Relaxed structures from a DFT study of CHCHCC adsorbed on Mo/N-terminated β-Mo2N(001)

They can include metastable forms and reference structures, such as a clean host or a free molecule. Learned potentials proposed many of the starting structures, and made any amorphous part.

A slab (C4H2Mo72N36), relaxed in rev-vdW-DF2 with the first 72 atoms held:
114
Lattice="12.0037 0 0 -3.0009 9.0027 0 0 0 27.5" pbc="T T F"
Mo 1.511 1.5 6
Mo 7.512 1.5 6
Mo -1.49 4.501 6
Mo 4.511 4.501 6
Mo 1.51 7.502 6
Mo 7.512 7.502 6
N 0.01 0 6.094
N 6.012 0 6.094
N 3.011 3.001 6.094
N 9.013 3.001 6.094
N 0.01 6.002 6.094
N 6.012 6.002 6.094
Mo 4.511 1.5 6.189
Mo 10.513 1.5 6.189
Mo 1.511 4.501 6.189
Mo 7.512 4.501 6.189
Mo -1.49 7.502 6.189
Mo 4.511 7.502 6.189
Mo 3.011 0 7.997
Mo 9.013 0 7.997
Mo 0.01 3.001 7.997
Mo 6.012 3.001 7.997
Mo 3.011 6.002 7.997
Mo 9.013 6.002 7.997
N 1.511 1.5 8.091
N 7.512 1.5 8.091
N -1.49 4.501 8.091
N 4.511 4.501 8.091
N 1.51 7.502 8.091
N 7.512 7.502 8.091
Mo 0.01 0 8.185
Mo 6.012 0 8.185
Mo 3.011 3.001 8.185
Mo 9.013 3.001 8.185
Mo 0.01 6.002 8.185
Mo 6.012 6.002 8.185
Mo 4.511 1.5 9.993
Mo 10.513 1.5 9.993
Mo 1.511 4.501 9.993
Mo 7.512 4.501 9.993
Mo -1.49 7.502 9.993
Mo 4.511 7.502 9.993
N 3.011 0 10.088
N 9.013 0 10.088
N 0.01 3.001 10.088
N 6.012 3.001 10.088
N 3.011 6.002 10.088
N 9.013 6.002 10.088
Mo 1.511 1.5 10.182
Mo 7.512 1.5 10.182
Mo -1.49 4.501 10.182
Mo 4.511 4.501 10.182
Mo 1.51 7.502 10.182
Mo 7.512 7.502 10.182
Mo 0.01 0 11.99
Mo 6.012 0 11.99
Mo 3.011 3.001 11.99
Mo 9.013 3.001 11.99
Mo 0.01 6.002 11.99
Mo 6.012 6.002 11.99
N 4.511 1.5 12.084
N 10.513 1.5 12.084
N 1.511 4.501 12.084
N 7.512 4.501 12.084
N -1.49 7.502 12.084
N 4.511 7.502 12.084
Mo 3.011 0 12.178
Mo 9.013 0 12.178
Mo 0.01 3.001 12.178
Mo 6.012 3.001 12.178
Mo 3.011 6.002 12.178
Mo 9.013 6.002 12.178
Mo 7.503 1.5 13.95
N 6.001 0.002 14.04
N 3.01 3.001 14.054
N 9.013 3.003 14.052
N 0.024 5.978 14.066
N 6.011 6.013 14.054
N -2.965 8.982 14.066
Mo 1.503 1.497 14.168
Mo 10.546 1.542 14.199
Mo -1.483 4.448 14.206
Mo 1.565 4.541 14.245
Mo 4.486 4.529 14.155
Mo 1.541 7.525 14.198
Mo 4.456 7.458 14.242
Mo 7.558 7.483 14.169
Mo 4.5 1.476 14.262
Mo 7.531 4.525 14.256
Mo -1.474 7.477 14.256
Mo 5.987 3.019 15.92
N 7.433 1.587 15.97
Mo 3.055 3.003 16.045
Mo 2.986 5.98 15.99
Mo 6.025 5.982 16.037
Mo 8.998 5.981 16.019
Mo 0.023 8.972 16.007
Mo 11.943 0.104 16.087
Mo -0.05 2.883 16.108
Mo 9.099 2.948 16.143
Mo 0.019 6 16.055
Mo 6.002 8.994 16.054
Mo 3.105 8.952 16.155
N 1.6 1.488 16.301
N 4.497 4.542 16.346
N 7.536 7.459 16.323
N -1.461 4.566 16.391
N 1.529 7.486 16.391
C 10.638 1.543 17.146
C 9.355 1.526 17.698
C 4.413 8.779 17.856
C 8.663 0.364 18.245
H 4.251 7.853 18.435
H 6.254 8.817 18.992

A slab (C4H2Mo72N36), relaxed in rev-vdW-DF2 with the first 72 atoms held:
114
Lattice="12.0037 0 0 -3.0009 9.0027 0 0 0 27.5" pbc="T T F"
Mo 1.511 1.5 6
Mo 7.512 1.5 6
Mo -1.49 4.501 6
Mo 4.511 4.501 6
Mo 1.51 7.502 6
Mo 7.512 7.502 6
N 0.01 0 6.094
N 6.012 0 6.094
N 3.011 3.001 6.094
N 9.013 3.001 6.094
N 0.01 6.002 6.094
N 6.012 6.002 6.094
Mo 4.511 1.5 6.189
Mo 10.513 1.5 6.189
Mo 1.511 4.501 6.189
Mo 7.512 4.501 6.189
Mo -1.49 7.502 6.189
Mo 4.511 7.502 6.189
Mo 3.011 0 7.997
Mo 9.013 0 7.997
Mo 0.01 3.001 7.997
Mo 6.012 3.001 7.997
Mo 3.011 6.002 7.997
Mo 9.013 6.002 7.997
N 1.511 1.5 8.091
N 7.512 1.5 8.091
N -1.49 4.501 8.091
N 4.511 4.501 8.091
N 1.51 7.502 8.091
N 7.512 7.502 8.091
Mo 0.01 0 8.185
Mo 6.012 0 8.185
Mo 3.011 3.001 8.185
Mo 9.013 3.001 8.185
Mo 0.01 6.002 8.185
Mo 6.012 6.002 8.185
Mo 4.511 1.5 9.993
Mo 10.513 1.5 9.993
Mo 1.511 4.501 9.993
Mo 7.512 4.501 9.993
Mo -1.49 7.502 9.993
Mo 4.511 7.502 9.993
N 3.011 0 10.088
N 9.013 0 10.088
N 0.01 3.001 10.088
N 6.012 3.001 10.088
N 3.011 6.002 10.088
N 9.013 6.002 10.088
Mo 1.511 1.5 10.182
Mo 7.512 1.5 10.182
Mo -1.49 4.501 10.182
Mo 4.511 4.501 10.182
Mo 1.51 7.502 10.182
Mo 7.512 7.502 10.182
Mo 0.01 0 11.99
Mo 6.012 0 11.99
Mo 3.011 3.001 11.99
Mo 9.013 3.001 11.99
Mo 0.01 6.002 11.99
Mo 6.012 6.002 11.99
N 4.511 1.5 12.084
N 10.513 1.5 12.084
N 1.511 4.501 12.084
N 7.512 4.501 12.084
N -1.49 7.502 12.084
N 4.511 7.502 12.084
Mo 3.011 0 12.178
Mo 9.013 0 12.178
Mo 0.01 3.001 12.178
Mo 6.012 3.001 12.178
Mo 3.011 6.002 12.178
Mo 9.013 6.002 12.178
Mo 1.522 1.527 13.957
N 3.031 3.006 14.037
N 6.011 0 14.058
N 8.998 3.016 14.059
Mo 10.458 4.522 14.135
N 0.022 5.984 14.053
N 6 6.035 14.077
N -2.97 8.998 14.05
Mo 4.566 1.541 14.244
Mo 7.516 1.511 14.158
Mo 10.531 1.474 14.207
Mo 1.575 4.549 14.246
Mo 4.487 4.513 14.176
Mo 7.514 4.532 14.25
Mo 1.518 7.487 14.156
Mo 7.49 7.567 14.201
Mo -1.489 7.468 14.253
Mo 4.463 7.471 14.257
N 1.6 1.583 15.998
Mo 3.11 3.05 16.039
Mo 6.023 3.031 15.989
Mo 0.052 5.929 16.04
Mo 3.011 6.024 16
Mo 9.024 5.969 15.993
Mo 9.027 0.104 16.098
Mo -0.002 2.864 16.065
Mo 9.128 2.869 16.077
Mo 6.028 5.995 16.066
Mo 8.949 8.882 16.136
Mo -0.144 8.997 16.08
Mo 2.94 8.987 16.053
N 7.418 1.515 16.29
N -1.51 4.534 16.315
N 1.488 7.466 16.347
N 4.536 4.553 16.377
N 7.466 7.439 16.376
C 10.417 1.493 17.108
C -0.312 1.496 17.679
C -1.381 8.789 17.847
C 0.406 0.391 18.3
H -1.141 7.905 18.46
H 8.869 8.898 19.119
